Relaxed surfaces of Ir2Pd (P-3m1)

Miller indices refer to the conventional cell with roughly a = 2.7 Å, c = 6.7 Å. A slab's termination, or an adsorbate's site, needn't be the most stable one. Unless it was free, the lattice is the bulk crystal's, which may come from another functional.

A (0001) slab (4 Ir and 2 Pd atoms), relaxed in r2SCAN with the first 2 atoms held:
6
Lattice="2.7278 0 0 -1.3639 2.3624 0 0 0 25.4432" pbc="T T F"
Pd 0 0 11.585
Ir 0 1.575 13.858
Ir 0 1.575 7.186
Ir 1.364 0.787 9.317
Ir 1.364 0.787 15.986
Pd 0 0 18.248

A (01-11) slab (14 Ir and 7 Pd atoms), relaxed in r2SCAN:
21
Lattice="2.7278 0 0 -1.3639 7.1022 0 0 0 27.7136" pbc="T T F"
Pd 1.364 7.08 7.064
Ir 1.364 2.446 7.265
Ir 0 4.689 7.268
Pd 1.364 0.744 9.376
Ir 0 3.159 9.411
Ir 1.364 5.495 9.422
Pd 0 1.563 11.621
Ir 1.364 3.965 11.609
Ir 0 6.252 11.632
Ir 0 4.766 13.849
Pd 1.364 2.357 13.857
Ir 1.364 7.051 13.865
Ir 1.364 0.75 16.105
Pd 0 3.151 16.093
Ir 1.364 5.565 16.081
Ir 0 1.555 18.303
Pd 1.364 3.97 18.337
Ir 0 6.322 18.292
Ir 0 0.026 20.446
Ir 1.364 2.268 20.449
Pd 0 4.737 20.65

A (01-12) slab (16 Ir and 8 Pd atoms), relaxed in r2SCAN with the first 10 atoms held:
24
Lattice="2.7278 0 0 0 8.1966 0 0 0 29.0968" pbc="T T F"
Ir 1.364 0.413 11.687
Ir 0 6.396 12.285
Pd 1.364 4.085 12.951
Ir 0 1.774 13.618
Ir 1.364 7.758 14.215
Pd 0 5.447 14.882
Ir 1.364 3.136 15.548
Ir 0 0.923 16.146
Pd 1.364 6.809 16.812
Ir 0 4.498 17.478
Pd 0 8.014 7.156
Ir 1.364 5.856 7.928
Ir 0 3.744 8.537
Pd 1.364 1.407 8.935
Ir 0 7.292 9.766
Ir 1.364 5.022 10.412
Pd 0 2.679 11.019
Ir 1.364 2.297 18.092
Pd 0 0.023 18.735
Ir 1.364 5.861 19.346
Ir 0 3.596 20.039
Pd 1.364 1.348 20.804
Ir 0 7.169 21.218
Ir 1.364 5.034 21.786

A (01-13) slab (20 Ir and 10 Pd atoms), relaxed in r2SCAN:
30
Lattice="2.7278 0 0 -1.3639 9.7513 0 0 0 29.9475" pbc="T T F"
Ir 0 4.194 7.314
Pd 0 7.894 7.69
Ir 1.364 2.213 8.272
Ir 1.364 5.894 8.789
Pd 0 0.029 9.14
Ir 0 3.853 9.874
Ir 0 7.621 10.395
Pd 1.364 1.665 10.932
Ir 1.364 5.564 11.455
Ir 1.364 9.332 12.017
Pd 0 3.424 12.539
Ir 0 7.299 13.039
Ir 1.364 1.305 13.657
Pd 1.364 5.151 14.17
Ir 1.364 9.011 14.664
Ir 0 3.008 15.284
Pd 0 6.867 15.778
Ir 1.364 0.962 16.291
Ir 1.364 4.719 16.909
Pd 1.364 8.595 17.409
Ir 0 2.686 17.93
Ir 0 6.455 18.493
Pd 1.364 0.603 19.016
Ir 1.364 4.397 19.553
Ir 1.364 8.166 20.074
Pd 0 2.238 20.807
Ir 0 6.125 21.158
Ir 1.364 0.055 21.675
Pd 1.364 4.125 22.258
Ir 1.364 7.825 22.633
